Relaxed structures from a DFT study of S at the coincidence interface of Cu(111) with C-terminated 3C-SiC(-1-1-1)

They can include metastable forms and reference structures, such as a clean host or a free molecule. Learned potentials proposed many of the starting structures, and made any amorphous part.

A periodic cell (Cu108S), relaxed in r2SCAN:
109
Lattice="10.727 0 0 0 10.727 0 0 0 10.727" pbc="T T T"
Cu 1.835 1.831 0.005
Cu 5.307 1.837 0.006
Cu 0.068 3.645 0.005
Cu 3.571 3.6 -0.001
Cu 7.085 3.642 0.007
Cu 5.335 5.369 -0.001
Cu 8.938 5.355 0.008
Cu 0.041 7.106 0
Cu 7.108 7.104 0.004
Cu 1.849 8.88 0.003
Cu 5.303 8.879 0.003
Cu 3.575 10.724 0.009
Cu 8.942 2.162 0.103
Cu 8.938 8.678 0.072
Cu 0.306 10.697 0.083
Cu 6.832 10.706 0.089
Cu 0.034 1.822 1.827
Cu 3.57 1.813 1.81
Cu 7.115 1.821 1.825
Cu 1.804 3.595 1.804
Cu 5.342 3.592 1.806
Cu 0.026 5.372 1.81
Cu 3.574 5.363 1.801
Cu 7.123 5.369 1.812
Cu 1.804 7.134 1.804
Cu 5.346 7.133 1.806
Cu 8.937 7.09 1.849
Cu 0.034 8.902 1.83
Cu 3.576 8.91 1.812
Cu 7.116 8.903 1.829
Cu 5.285 -0.001 1.867
Cu 8.94 3.667 1.886
Cu 1.858 10.722 1.863
Cu 8.94 10.715 1.945
Cu 3.572 -0.001 3.604
Cu 7.132 -0.001 3.608
Cu 1.801 1.807 3.591
Cu 5.345 1.807 3.593
Cu 8.94 1.804 3.606
Cu 0.021 3.595 3.594
Cu 3.572 3.588 3.591
Cu 7.128 3.591 3.593
Cu 1.8 5.365 3.591
Cu 5.348 5.362 3.59
Cu 8.938 5.374 3.606
Cu 0.018 7.134 3.593
Cu 3.575 7.135 3.591
Cu 7.13 7.134 3.593
Cu 1.805 8.915 3.594
Cu 5.346 8.917 3.593
Cu 8.936 8.916 3.611
Cu 0.02 10.725 3.608
Cu 1.826 -0.001 5.333
Cu 5.323 0 5.333
Cu 0.021 1.811 5.345
Cu 7.13 1.81 5.347
Cu 8.938 3.611 5.335
Cu 8.937 7.11 5.332
Cu 0.023 8.913 5.346
Cu 7.124 8.913 5.346
Cu 3.574 1.805 5.37
Cu 1.798 3.587 5.37
Cu 5.35 3.585 5.371
Cu 0.016 5.362 5.371
Cu 3.575 5.36 5.372
Cu 7.133 5.359 5.37
Cu 1.801 7.136 5.37
Cu 5.35 7.134 5.37
Cu 3.576 8.92 5.369
Cu 8.937 10.723 5.403
Cu 7.028 -0.001 7.046
Cu 8.935 8.806 7.035
Cu 0.119 10.725 7.043
Cu 3.576 0 7.128
Cu 1.799 1.804 7.145
Cu 5.348 1.806 7.145
Cu 8.94 1.896 7.051
Cu 0.015 3.588 7.144
Cu 7.136 3.588 7.145
Cu 8.938 5.367 7.128
Cu 0.019 7.132 7.141
Cu 7.13 7.13 7.141
Cu 1.807 8.919 7.139
Cu 5.346 8.919 7.141
Cu 3.574 3.583 7.152
Cu 1.797 5.36 7.152
Cu 5.353 5.357 7.152
Cu 3.577 7.136 7.15
Cu 8.939 10.69 8.369
Cu 5.316 0.001 8.905
Cu 3.572 1.8 8.928
Cu 7.151 1.791 8.925
Cu 10.725 1.787 8.922
Cu 1.79 3.579 8.929
Cu 5.357 3.578 8.932
Cu 8.94 3.628 8.897
Cu 0.013 5.368 8.925
Cu 3.575 5.359 8.93
Cu 7.136 5.365 8.926
Cu 1.796 7.143 8.927
Cu 5.356 7.14 8.929
Cu 8.937 7.112 8.911
Cu 0.013 8.927 8.909
Cu 3.578 8.923 8.923
Cu 7.136 8.926 8.913
Cu 1.833 10.724 8.906
S 8.931 0.081 10.446
Cu 1.814 5.373 10.725
Cu 3.575 7.123 10.725

A periodic cell (C36Cu90SSi36), relaxed in r2SCAN with the first 31 atoms held:
163
Lattice="8.8487 2.1895 0 -6.3205 6.5684 0 0 0 24.6943" pbc="T T T"
C 0.001 0.001 20.831
C 5.888 1.471 20.833
C -2.095 2.19 20.832
C 0.859 2.926 20.833
C 3.794 3.65 20.831
C -1.263 5.11 20.837
C 1.683 5.849 20.832
C 4.634 6.554 20.833
C -3.376 7.291 20.832
Si -0.4 1.711 21.481
Si 2.542 2.426 21.503
Si 5.48 3.178 21.503
Si -2.523 3.886 21.495
Si 0.427 4.63 21.495
Si 3.36 5.346 21.503
Si -4.638 6.063 21.481
Si -1.692 6.813 21.495
Si 1.25 7.556 21.481
Cu 0.001 0.001 23.526
Cu -1.202 2.199 23.702
Cu 1.297 2.203 23.661
Cu 3.759 2.185 23.695
Cu 6.296 2.212 23.661
Cu 2.542 4.413 23.695
Cu 5.08 4.353 23.695
Cu -3.814 6.512 23.702
Cu 3.789 6.536 23.661
Cu 1.228 6.618 23.702
Cu -2.509 4.327 23.794
Cu 0.038 4.422 23.794
Cu -1.317 6.581 23.794
Cu 0.019 1.452 1.046
Cu -5.07 5.828 1.046
Cu 1.265 8.048 1.046
Cu 2.54 1.449 1.084
Cu 5.061 1.483 1.105
Cu -1.248 3.647 1.117
Cu 1.284 3.638 1.104
Cu 3.795 3.651 1.104
Cu 6.328 3.666 1.084
Cu -2.535 5.829 1.117
Cu 2.514 5.836 1.083
Cu 5.039 5.831 1.104
Cu -0.002 5.853 1.117
Cu 1.273 0.721 3.122
Cu 0.016 2.907 3.145
Cu 7.595 2.925 3.122
Cu -3.8 5.106 3.146
Cu 0.01 7.313 3.146
Cu 2.526 7.299 3.123
Cu -2.526 2.923 3.154
Cu 2.541 2.909 3.152
Cu 5.067 2.932 3.153
Cu -1.257 5.109 3.159
Cu 1.268 5.103 3.155
Cu 3.786 5.108 3.153
Cu -2.516 7.3 3.155
Cu -1.257 2.189 5.2
Cu 1.278 2.176 5.201
Cu 3.811 2.191 5.207
Cu 6.335 2.197 5.201
Cu -2.528 4.384 5.203
Cu 0.005 4.366 5.204
Cu 2.534 4.366 5.207
Cu 5.056 4.384 5.207
Cu -6.313 6.566 5.179
Cu -3.783 6.565 5.2
Cu -1.246 6.568 5.202
Cu 1.27 6.565 5.2
Cu 3.788 6.567 5.201
Cu 0.008 1.454 7.246
Cu -5.045 5.843 7.247
Cu 1.282 8.024 7.247
Cu 2.565 1.462 7.252
Cu 5.085 1.462 7.263
Cu 1.273 3.63 7.262
Cu 3.804 3.646 7.285
Cu -1.269 3.652 7.263
Cu 6.315 3.664 7.253
Cu -2.502 5.848 7.263
Cu 0.017 5.819 7.263
Cu 2.533 5.813 7.252
Cu 5.056 5.847 7.262
Cu 1.299 0.754 9.265
Cu -2.552 2.939 9.336
Cu -0.027 2.911 9.303
Cu 2.54 2.906 9.348
Cu 5.079 2.92 9.348
Cu 7.565 2.921 9.265
Cu -3.762 5.145 9.305
Cu -1.248 5.106 9.338
Cu 1.28 5.061 9.336
Cu 3.8 5.112 9.348
Cu -2.475 7.318 9.337
Cu 0.04 7.262 9.303
Cu 2.557 7.265 9.266
Cu -1.392 2.15 11.358
Cu 6.336 2.069 11.367
Cu 1.172 2.24 11.368
Cu -0.041 4.343 11.416
Cu -2.511 4.442 11.414
Cu -1.194 6.531 11.417
Cu 1.38 6.461 11.358
Cu 3.907 6.63 11.367
Cu -3.742 6.706 11.359
Cu 3.807 2.215 11.456
Cu 2.568 4.359 11.453
Cu 5.044 4.365 11.455
S 0.002 0.001 11.628
C 3.795 3.651 13.23
C -1.261 5.11 13.22
C 2.951 0.741 13.281
C 0.829 2.918 13.276
C -4.206 4.395 13.279
C 6.736 4.376 13.279
C 1.696 5.836 13.282
C -0.409 8.018 13.277
C 0.002 0.001 13.425
Si -0.439 1.743 13.936
Si 2.522 2.441 13.871
Si 5.479 3.154 13.871
Si -2.523 3.893 13.879
Si 0.423 4.628 13.879
Si 3.382 5.358 13.871
Si -4.59 6.081 13.936
Si -1.686 6.811 13.879
Si 1.242 7.506 13.936
C -0.425 1.71 15.817
C 2.529 2.44 15.781
C 5.475 3.161 15.781
C -2.523 3.898 15.786
C 0.418 4.625 15.787
C 3.378 5.352 15.781
C -4.627 6.086 15.817
C -1.682 6.809 15.786
C 1.264 7.537 15.817
Si 1.269 1.225 16.424
Si 4.212 1.946 16.41
Si 7.157 2.677 16.424
Si -0.842 3.415 16.429
Si 2.109 4.141 16.41
Si 5.061 4.865 16.41
Si -2.941 5.595 16.428
Si -0.004 6.322 16.429
Si 2.956 7.05 16.424
C 1.267 1.22 18.314
C 4.211 1.946 18.307
C 7.163 2.677 18.314
C -0.838 3.411 18.318
C 2.109 4.142 18.307
C 5.062 4.864 18.307
C -2.946 5.592 18.317
C -0.003 6.327 18.318
C 2.953 7.054 18.314
Si 0.002 0.001 18.933
Si 5.895 1.464 18.94
Si -2.1 2.192 18.94
Si 0.85 2.924 18.94
Si 3.794 3.65 18.936
Si 1.684 5.843 18.94
Si 4.636 6.563 18.94
Si -3.371 7.295 18.94
Si -1.263 5.11 18.951

A periodic cell (C36Cu90SSi36), relaxed in r2SCAN with the first 31 atoms held:
163
Lattice="8.8487 2.1895 0 -6.3205 6.5684 0 0 0 24.6943" pbc="T T T"
C 0.001 0.001 20.831
C 5.888 1.471 20.833
C -2.095 2.19 20.832
C 0.859 2.926 20.833
C 3.794 3.65 20.831
C -1.263 5.11 20.837
C 1.683 5.849 20.832
C 4.634 6.554 20.833
C -3.376 7.291 20.832
Si -0.4 1.711 21.481
Si 2.542 2.426 21.503
Si 5.48 3.178 21.503
Si -2.523 3.886 21.495
Si 0.427 4.63 21.495
Si 3.36 5.346 21.503
Si -4.638 6.063 21.481
Si -1.692 6.813 21.495
Si 1.25 7.556 21.481
Cu 0.001 0.001 23.526
Cu -1.202 2.199 23.702
Cu 1.297 2.203 23.661
Cu 3.759 2.185 23.695
Cu 6.296 2.212 23.661
Cu 2.542 4.413 23.695
Cu 5.08 4.353 23.695
Cu -3.814 6.512 23.702
Cu 3.789 6.536 23.661
Cu 1.228 6.618 23.702
Cu -2.509 4.327 23.794
Cu 0.038 4.422 23.794
Cu -1.317 6.581 23.794
Cu 0.047 1.411 1.039
Cu -5.04 5.786 1.047
Cu 1.293 8.007 1.048
Cu 2.569 1.406 1.086
Cu 5.089 1.442 1.107
Cu -1.222 3.606 1.113
Cu 1.311 3.597 1.098
Cu 3.823 3.608 1.102
Cu 6.356 3.623 1.087
Cu -2.505 5.789 1.117
Cu 0.028 5.814 1.116
Cu 2.542 5.795 1.083
Cu 5.067 5.788 1.104
Cu 1.323 0.642 3.12
Cu 0.067 2.829 3.14
Cu 2.594 2.832 3.148
Cu 7.651 2.844 3.123
Cu -3.743 5.025 3.146
Cu 0.064 7.236 3.147
Cu 2.583 7.221 3.123
Cu -2.47 2.843 3.152
Cu 5.121 2.854 3.158
Cu -1.203 5.033 3.159
Cu 1.321 5.024 3.151
Cu 3.839 5.028 3.152
Cu -2.462 7.223 3.154
Cu -1.18 2.068 5.2
Cu 1.355 2.06 5.192
Cu 3.881 2.073 5.206
Cu 6.412 2.084 5.206
Cu -2.441 4.266 5.2
Cu 0.084 4.253 5.202
Cu 2.609 4.255 5.208
Cu 5.137 4.271 5.208
Cu -3.702 6.45 5.188
Cu 3.87 6.45 5.199
Cu -1.169 6.458 5.206
Cu 1.35 6.452 5.191
Cu 2.616 8.637 5.188
Cu 1.373 3.467 7.249
Cu -4.926 5.69 7.238
Cu 1.381 7.876 7.247
Cu 0.111 1.293 7.252
Cu 2.649 1.287 7.263
Cu 5.168 1.322 7.258
Cu -1.155 3.487 7.266
Cu 3.904 3.491 7.262
Cu 6.422 3.507 7.276
Cu -2.396 5.692 7.258
Cu 0.128 5.676 7.257
Cu 2.643 5.682 7.255
Cu 5.178 5.701 7.255
Cu 1.393 0.531 9.336
Cu 0.119 2.692 9.316
Cu 2.665 2.685 9.306
Cu 7.689 2.725 9.319
Cu -2.409 2.755 9.347
Cu -1.098 4.908 9.314
Cu 1.419 4.872 9.277
Cu 3.958 4.933 9.287
Cu -3.629 4.956 9.314
Cu -2.35 7.104 9.345
Cu 0.133 7.117 9.274
Cu 2.687 7.136 9.268
Cu 5.173 2.745 9.369
Cu 2.863 4.044 11.339
Cu 4.055 6.437 11.344
Cu 6.415 1.886 11.38
Cu -1.194 1.958 11.382
Cu 1.363 1.97 11.414
Cu 0.199 4.06 11.391
Cu -2.318 4.226 11.401
Cu -0.998 6.264 11.411
Cu -3.627 6.427 11.39
Cu 2.609 8.547 11.356
Cu 3.958 1.898 11.472
Cu 5.258 4.184 11.477
S 1.707 5.996 11.632
C 0.817 2.967 13.247
C -1.275 5.143 13.236
C -0.024 0.042 13.324
C 2.936 0.778 13.256
C 5.878 1.487 13.292
C -2.142 2.228 13.255
C 3.77 3.702 13.252
C -4.23 4.425 13.293
C 1.671 5.902 13.429
Si -0.448 1.744 13.874
Si 2.507 2.479 13.863
Si 5.457 3.192 13.879
Si -2.547 3.928 13.883
Si 0.379 4.638 13.924
Si 3.397 5.389 13.936
Si -4.655 6.128 13.878
Si -1.708 6.844 13.88
Si 1.233 7.633 13.954
C -0.44 1.74 15.787
C 2.513 2.465 15.775
C 5.461 3.193 15.787
C -2.536 3.922 15.789
C 0.406 4.649 15.807
C 3.365 5.382 15.817
C -4.644 6.115 15.791
C -1.7 6.835 15.786
C 1.247 7.578 15.83
Si 1.25 1.247 16.407
Si 4.198 1.971 16.408
Si 7.147 2.715 16.428
Si -0.857 3.431 16.428
Si 2.097 4.159 16.423
Si 5.053 4.892 16.426
Si -2.962 5.621 16.418
Si -0.019 6.354 16.43
Si 2.943 7.09 16.427
C 1.257 1.235 18.306
C 4.202 1.961 18.306
C 7.155 2.698 18.317
C -0.846 3.424 18.318
C 2.102 4.155 18.314
C 5.056 4.88 18.316
C -2.957 5.607 18.312
C -0.011 6.344 18.318
C 2.944 7.073 18.316
Si -0.006 0.018 18.933
Si 2.941 0.739 18.936
Si 5.888 1.48 18.939
Si -2.106 2.207 18.945
Si 0.842 2.934 18.94
Si 3.788 3.663 18.939
Si -4.22 4.389 18.941
Si -1.272 5.123 18.948
Si 1.677 5.858 18.94

A periodic cell (C36Cu90SSi36), relaxed in r2SCAN with the first 31 atoms held:
163
Lattice="8.8487 2.1895 0 -6.3205 6.5684 0 0 0 24.6943" pbc="T T T"
C 0.001 0.001 20.831
C 5.888 1.471 20.833
C -2.095 2.19 20.832
C 0.859 2.926 20.833
C 3.794 3.65 20.831
C -1.263 5.11 20.837
C 1.683 5.849 20.832
C 4.634 6.554 20.833
C -3.376 7.291 20.832
Si -0.4 1.711 21.481
Si 2.542 2.426 21.503
Si 5.48 3.178 21.503
Si -2.523 3.886 21.495
Si 0.427 4.63 21.495
Si 3.36 5.346 21.503
Si -4.638 6.063 21.481
Si -1.692 6.813 21.495
Si 1.25 7.556 21.481
Cu 0.001 0.001 23.526
Cu -1.202 2.199 23.702
Cu 1.297 2.203 23.661
Cu 3.759 2.185 23.695
Cu 6.296 2.212 23.661
Cu 2.542 4.413 23.695
Cu 5.08 4.353 23.695
Cu -3.814 6.512 23.702
Cu 3.789 6.536 23.661
Cu 1.228 6.618 23.702
Cu -2.509 4.327 23.794
Cu 0.038 4.422 23.794
Cu -1.317 6.581 23.794
Cu -0.004 1.505 1.049
Cu -5.096 5.878 1.041
Cu 1.241 8.096 1.043
Cu 2.515 1.499 1.083
Cu 5.036 1.532 1.103
Cu -1.27 3.697 1.117
Cu 1.261 3.686 1.108
Cu 3.77 3.701 1.102
Cu 6.305 3.716 1.086
Cu -2.56 5.878 1.111
Cu -0.023 5.901 1.115
Cu 2.491 5.886 1.085
Cu 5.015 5.882 1.106
Cu 1.223 0.817 3.119
Cu -0.032 3.004 3.15
Cu 7.55 3.018 3.123
Cu -3.846 5.202 3.139
Cu -2.564 7.393 3.148
Cu -0.034 7.405 3.14
Cu 2.481 7.397 3.121
Cu -2.571 3.016 3.153
Cu 2.5 3.003 3.154
Cu 5.022 3.026 3.155
Cu -1.303 5.204 3.157
Cu 1.226 5.196 3.153
Cu 3.741 5.199 3.154
Cu -0.061 0.138 5.189
Cu -1.325 2.326 5.2
Cu 1.21 2.318 5.193
Cu 3.745 2.322 5.21
Cu 6.27 2.331 5.199
Cu -2.597 4.52 5.194
Cu -0.059 4.51 5.205
Cu 2.469 4.505 5.214
Cu 4.995 4.524 5.209
Cu -3.859 6.707 5.189
Cu -1.319 6.71 5.197
Cu 1.206 6.7 5.193
Cu 3.724 6.703 5.19
Cu -0.08 1.64 7.248
Cu -1.365 3.842 7.247
Cu -5.139 6.005 7.238
Cu -2.616 6.037 7.243
Cu 2.457 1.644 7.251
Cu 5.001 1.643 7.269
Cu 1.182 3.819 7.26
Cu 3.735 3.83 7.264
Cu 6.244 3.836 7.265
Cu -0.08 6.018 7.253
Cu 2.453 6.009 7.259
Cu 4.969 6.032 7.271
Cu 1.194 8.198 7.254
Cu 1.178 0.929 9.262
Cu 3.718 0.995 9.32
Cu -0.148 3.141 9.266
Cu 2.454 3.144 9.287
Cu 7.496 3.116 9.305
Cu -2.653 3.166 9.336
Cu 1.156 5.321 9.294
Cu 3.694 5.322 9.338
Cu -3.89 5.37 9.338
Cu -1.403 5.364 9.292
Cu -0.065 7.499 9.333
Cu 2.451 7.504 9.333
Cu 4.993 3.148 9.351
Cu -0.275 4.719 11.329
Cu -0.029 0.221 11.35
Cu -1.482 2.377 11.355
Cu 6.262 2.354 11.401
Cu 3.688 2.544 11.422
Cu -2.671 4.702 11.448
Cu 2.371 4.653 11.405
Cu 1.217 6.761 11.399
Cu 3.765 6.826 11.395
Cu -1.356 6.896 11.404
Cu -3.841 6.966 11.364
Cu 4.935 4.622 11.461
S 0.879 2.747 11.635
C -1.236 5.064 13.239
C 1.712 5.78 13.246
C 3.816 3.611 13.252
C -4.175 4.344 13.258
C 6.775 4.334 13.295
C -3.334 7.268 13.293
C -0.392 7.976 13.252
C 2.557 8.713 13.323
C 0.873 2.85 13.431
Si 2.601 2.381 13.942
Si 5.505 3.115 13.87
Si -2.496 3.847 13.882
Si 0.435 4.611 13.916
Si 3.402 5.319 13.864
Si -4.604 6.047 13.879
Si -1.656 6.77 13.887
Si 1.293 7.496 13.875
Si -0.428 1.619 13.954
C -0.406 1.669 15.831
C 2.557 2.406 15.82
C 5.497 3.128 15.784
C -2.507 3.867 15.787
C 0.437 4.596 15.803
C 3.393 5.324 15.775
C -4.609 6.054 15.792
C -1.661 6.781 15.791
C 1.281 7.504 15.787
Si 1.287 1.183 16.429
Si 4.241 1.915 16.428
Si 7.175 2.638 16.425
Si -0.829 3.38 16.429
Si 2.13 4.117 16.421
Si 5.076 4.837 16.407
Si -2.93 5.568 16.418
Si 0.017 6.301 16.428
Si 2.97 7.028 16.408
C 1.278 1.199 18.318
C 4.225 1.928 18.318
C 7.172 2.656 18.316
C -0.828 3.392 18.318
C 2.12 4.126 18.313
C 5.071 4.846 18.305
C -2.937 5.575 18.313
C 0.008 6.312 18.318
C 2.961 7.038 18.306
Si -2.092 2.175 18.939
Si 0.859 2.907 18.94
Si 3.804 3.636 18.939
Si -1.254 5.095 18.948
Si 1.693 5.831 18.94
Si 4.644 6.549 18.936
Si -3.361 7.278 18.942
Si -0.414 8.017 18.946
Si 2.539 8.742 18.932

A periodic cell (C36Cu90SSi36), relaxed in r2SCAN with the first 31 atoms held:
163
Lattice="8.8487 2.1895 0 -6.3205 6.5684 0 0 0 24.6943" pbc="T T T"
C 0.001 0.001 20.831
C 5.888 1.471 20.833
C -2.095 2.19 20.832
C 0.859 2.926 20.833
C 3.794 3.65 20.831
C -1.263 5.11 20.837
C 1.683 5.849 20.832
C 4.634 6.554 20.833
C -3.376 7.291 20.832
Si -0.4 1.711 21.481
Si 2.542 2.426 21.503
Si 5.48 3.178 21.503
Si -2.523 3.886 21.495
Si 0.427 4.63 21.495
Si 3.36 5.346 21.503
Si -4.638 6.063 21.481
Si -1.692 6.813 21.495
Si 1.25 7.556 21.481
Cu 0.001 0.001 23.526
Cu -1.202 2.199 23.702
Cu 1.297 2.203 23.661
Cu 3.759 2.185 23.695
Cu 6.296 2.212 23.661
Cu 2.542 4.413 23.695
Cu 5.08 4.353 23.695
Cu -3.814 6.512 23.702
Cu 3.789 6.536 23.661
Cu 1.228 6.618 23.702
Cu -2.509 4.327 23.794
Cu 0.038 4.422 23.794
Cu -1.317 6.581 23.794
Cu 0.037 1.444 1.043
Cu 1.284 8.04 1.048
Cu 2.558 1.441 1.086
Cu 5.079 1.474 1.106
Cu -1.23 3.639 1.116
Cu 1.302 3.63 1.107
Cu 3.812 3.644 1.101
Cu 6.346 3.657 1.088
Cu -5.05 5.819 1.051
Cu -2.517 5.821 1.12
Cu 0.016 5.847 1.117
Cu 2.533 5.83 1.087
Cu 5.055 5.822 1.106
Cu 1.304 0.707 3.126
Cu 0.047 2.891 3.144
Cu 7.631 2.909 3.125
Cu 0.043 7.296 3.149
Cu 2.561 7.285 3.13
Cu -2.495 2.909 3.154
Cu 2.577 2.897 3.156
Cu 5.095 2.917 3.152
Cu -3.766 5.09 3.154
Cu -1.224 5.093 3.16
Cu 1.301 5.089 3.158
Cu 3.817 5.093 3.16
Cu -2.485 7.288 3.156
Cu -1.209 2.171 5.2
Cu 1.33 2.16 5.2
Cu 3.859 2.167 5.225
Cu 6.377 2.182 5.187
Cu 0.055 4.343 5.207
Cu 2.582 4.346 5.213
Cu -2.47 4.359 5.21
Cu 5.11 4.36 5.213
Cu -6.261 6.547 5.193
Cu -3.73 6.547 5.197
Cu -1.201 6.547 5.206
Cu 1.321 6.545 5.205
Cu 3.843 6.544 5.212
Cu 0.075 1.435 7.25
Cu -4.975 5.817 7.236
Cu 1.324 8.012 7.221
Cu 2.615 1.422 7.273
Cu 5.15 1.433 7.273
Cu -1.194 3.62 7.279
Cu 1.339 3.604 7.269
Cu 3.865 3.618 7.287
Cu 6.392 3.625 7.268
Cu -2.447 5.817 7.266
Cu 0.076 5.797 7.264
Cu 2.595 5.794 7.253
Cu 5.136 5.807 7.267
Cu 1.376 0.723 9.323
Cu 0.057 2.846 9.341
Cu 7.638 2.909 9.315
Cu 1.335 4.975 9.336
Cu -3.63 5.113 9.325
Cu 0.11 7.244 9.322
Cu -2.469 2.908 9.358
Cu 2.626 2.86 9.356
Cu 5.154 2.884 9.358
Cu 3.891 5.036 9.354
Cu -1.144 5.07 9.35
Cu -2.391 7.279 9.351
S 2.727 7.217 9.599
Cu -1.273 2.107 11.392
Cu 6.375 2.051 11.396
Cu 1.265 2.174 11.4
Cu 0.087 4.281 11.446
Cu -2.377 4.406 11.428
Cu 1.461 6.383 11.395
Cu -6.257 6.519 11.378
Cu -1.084 6.482 11.441
Cu 4.037 6.59 11.419
Cu -3.638 6.656 11.386
Cu 3.883 2.162 11.485
Cu 2.683 4.284 11.474
Cu 5.168 4.334 11.489
C 3.786 3.656 13.248
C -1.272 5.113 13.236
C -0.011 0.016 13.342
C 2.946 0.75 13.293
C 0.819 2.937 13.274
C -4.216 4.394 13.314
C 6.715 4.386 13.275
C 1.681 5.835 13.311
C -0.428 8.019 13.287
Si -0.44 1.715 13.886
Si 2.509 2.447 13.878
Si 5.469 3.157 13.881
Si -2.533 3.897 13.896
Si 0.41 4.633 13.902
Si 3.369 5.36 13.889
Si -4.644 6.101 13.89
Si -1.699 6.815 13.892
Si 1.261 7.546 13.89
C -0.434 1.717 15.795
C 2.519 2.444 15.785
C 5.468 3.166 15.786
C -2.531 3.901 15.796
C 0.41 4.629 15.799
C 3.368 5.355 15.793
C -4.637 6.092 15.799
C -1.69 6.813 15.793
C 1.257 7.544 15.799
Si 1.255 1.226 16.412
Si 4.204 1.95 16.412
Si 7.156 2.681 16.413
Si -0.849 3.412 16.426
Si 2.1 4.144 16.417
Si 5.053 4.869 16.415
Si -2.956 5.601 16.422
Si -0.006 6.332 16.423
Si 2.946 7.062 16.414
C 1.26 1.222 18.309
C 4.206 1.949 18.309
C 7.159 2.68 18.309
C -0.842 3.412 18.318
C 2.104 4.144 18.312
C 5.057 4.866 18.311
C -2.953 5.595 18.316
C -0.007 6.332 18.316
C 2.947 7.058 18.31
Si -0.003 0.004 18.929
Si 2.944 0.728 18.937
Si 5.892 1.468 18.937
Si -2.103 2.193 18.939
Si 0.845 2.924 18.938
Si 3.79 3.653 18.937
Si -1.267 5.113 18.946
Si 1.68 5.847 18.938
Si 4.631 6.566 18.938

A periodic cell (C36Cu90SSi36), relaxed in r2SCAN with the first 31 atoms held:
163
Lattice="8.8487 2.1895 0 -6.3205 6.5684 0 0 0 24.6943" pbc="T T T"
C 0.001 0.001 20.831
C 5.888 1.471 20.833
C -2.095 2.19 20.832
C 0.859 2.926 20.833
C 3.794 3.65 20.831
C -1.263 5.11 20.837
C 1.683 5.849 20.832
C 4.634 6.554 20.833
C -3.376 7.291 20.832
Si -0.4 1.711 21.481
Si 2.542 2.426 21.503
Si 5.48 3.178 21.503
Si -2.523 3.886 21.495
Si 0.427 4.63 21.495
Si 3.36 5.346 21.503
Si -4.638 6.063 21.481
Si -1.692 6.813 21.495
Si 1.25 7.556 21.481
Cu 0.001 0.001 23.526
Cu -1.202 2.199 23.702
Cu 1.297 2.203 23.661
Cu 3.759 2.185 23.695
Cu 6.296 2.212 23.661
Cu 2.542 4.413 23.695
Cu 5.08 4.353 23.695
Cu -3.814 6.512 23.702
Cu 3.789 6.536 23.661
Cu 1.228 6.618 23.702
Cu -2.509 4.327 23.794
Cu 0.038 4.422 23.794
Cu -1.317 6.581 23.794
Cu -5.089 5.827 1.045
Cu 1.242 8.046 1.049
Cu 2.519 1.447 1.086
Cu 0 1.451 1.05
Cu 5.039 1.481 1.108
Cu -1.266 3.645 1.12
Cu 1.263 3.634 1.108
Cu 3.773 3.648 1.106
Cu 6.308 3.665 1.085
Cu -2.554 5.827 1.117
Cu -0.021 5.85 1.119
Cu 2.493 5.834 1.088
Cu 5.02 5.83 1.104
Cu 1.231 0.719 3.129
Cu 7.555 2.922 3.127
Cu -3.839 5.103 3.15
Cu -0.033 7.307 3.147
Cu 2.487 7.301 3.124
Cu -2.564 2.922 3.159
Cu -0.024 2.904 3.154
Cu 2.502 2.904 3.159
Cu 5.029 2.931 3.155
Cu -1.296 5.104 3.171
Cu 1.227 5.099 3.16
Cu 3.747 5.107 3.152
Cu -2.559 7.296 3.155
Cu -1.318 2.183 5.208
Cu 1.222 2.174 5.214
Cu 3.759 2.185 5.212
Cu 6.275 2.189 5.201
Cu 8.798 2.185 5.19
Cu -2.584 4.38 5.214
Cu -0.049 4.363 5.221
Cu 2.483 4.369 5.204
Cu 4.997 4.386 5.21
Cu -3.836 6.561 5.206
Cu -1.308 6.568 5.214
Cu 1.212 6.562 5.199
Cu 3.729 6.567 5.206
Cu -0.069 1.445 7.244
Cu 1.2 8.019 7.247
Cu 2.488 1.452 7.269
Cu 5.007 1.452 7.276
Cu -1.344 3.646 7.264
Cu 1.226 3.644 7.252
Cu 3.726 3.644 7.28
Cu 6.224 3.643 7.253
Cu -5.127 5.842 7.258
Cu -2.585 5.835 7.281
Cu -0.059 5.822 7.274
Cu 2.452 5.825 7.268
Cu 4.973 5.85 7.271
Cu 1.198 0.727 9.325
Cu 7.447 2.831 9.326
Cu -3.888 5.144 9.341
Cu 1.193 5.076 9.345
Cu -0.067 7.244 9.338
Cu 2.453 7.29 9.327
Cu -2.725 2.941 9.35
Cu 2.497 2.919 9.355
Cu 4.978 2.903 9.355
Cu -1.369 5.119 9.354
Cu 3.68 5.106 9.35
Cu -2.591 7.312 9.358
S -0.309 2.721 9.49
Cu 6.216 2.058 11.386
Cu -1.518 2.161 11.408
Cu 1.076 2.299 11.386
Cu -1.334 6.535 11.437
Cu 1.246 6.493 11.383
Cu 3.781 6.6 11.395
Cu -3.872 6.692 11.391
Cu 2.453 8.729 11.366
Cu 3.666 2.194 11.483
Cu 4.904 4.32 11.455
Cu -2.674 4.448 11.463
Cu -0.182 4.4 11.472
Cu 2.434 4.397 11.498
C 3.814 3.655 13.242
C -1.247 5.112 13.249
C 0.022 0.01 13.338
C 2.983 0.749 13.281
C -2.097 2.19 13.309
C 0.858 2.933 13.299
C -4.18 4.396 13.271
C 1.715 5.834 13.281
C -0.4 8.015 13.295
Si -0.402 1.707 13.892
Si 2.543 2.445 13.884
Si 5.494 3.152 13.881
Si -2.508 3.893 13.899
Si 0.445 4.633 13.898
Si 3.404 5.363 13.874
Si -4.61 6.097 13.883
Si -1.668 6.816 13.902
Si 1.29 7.543 13.884
C -0.408 1.711 15.8
C 2.547 2.441 15.788
C 5.489 3.163 15.788
C -2.512 3.899 15.796
C 0.433 4.629 15.796
C 3.391 5.356 15.781
C -4.612 6.089 15.793
C -1.669 6.81 15.799
C 1.28 7.539 15.795
Si 1.279 1.222 16.413
Si 4.227 1.948 16.417
Si 7.178 2.677 16.411
Si -0.827 3.41 16.423
Si 2.123 4.143 16.412
Si 5.072 4.866 16.413
Si -2.936 5.599 16.424
Si 0.015 6.33 16.424
Si 2.967 7.06 16.41
C 1.275 1.22 18.31
C 4.219 1.947 18.312
C 7.172 2.678 18.309
C -0.83 3.411 18.316
C 2.118 4.143 18.309
C 5.069 4.865 18.309
C -2.941 5.593 18.317
C 0.006 6.33 18.317
C 2.96 7.057 18.308
Si 0.009 0.002 18.928
Si 5.904 1.467 18.938
Si -2.093 2.192 18.937
Si 0.857 2.923 18.937
Si 3.801 3.651 18.937
Si -4.207 4.375 18.938
Si -1.256 5.111 18.946
Si 1.691 5.846 18.937
Si -3.365 7.295 18.938
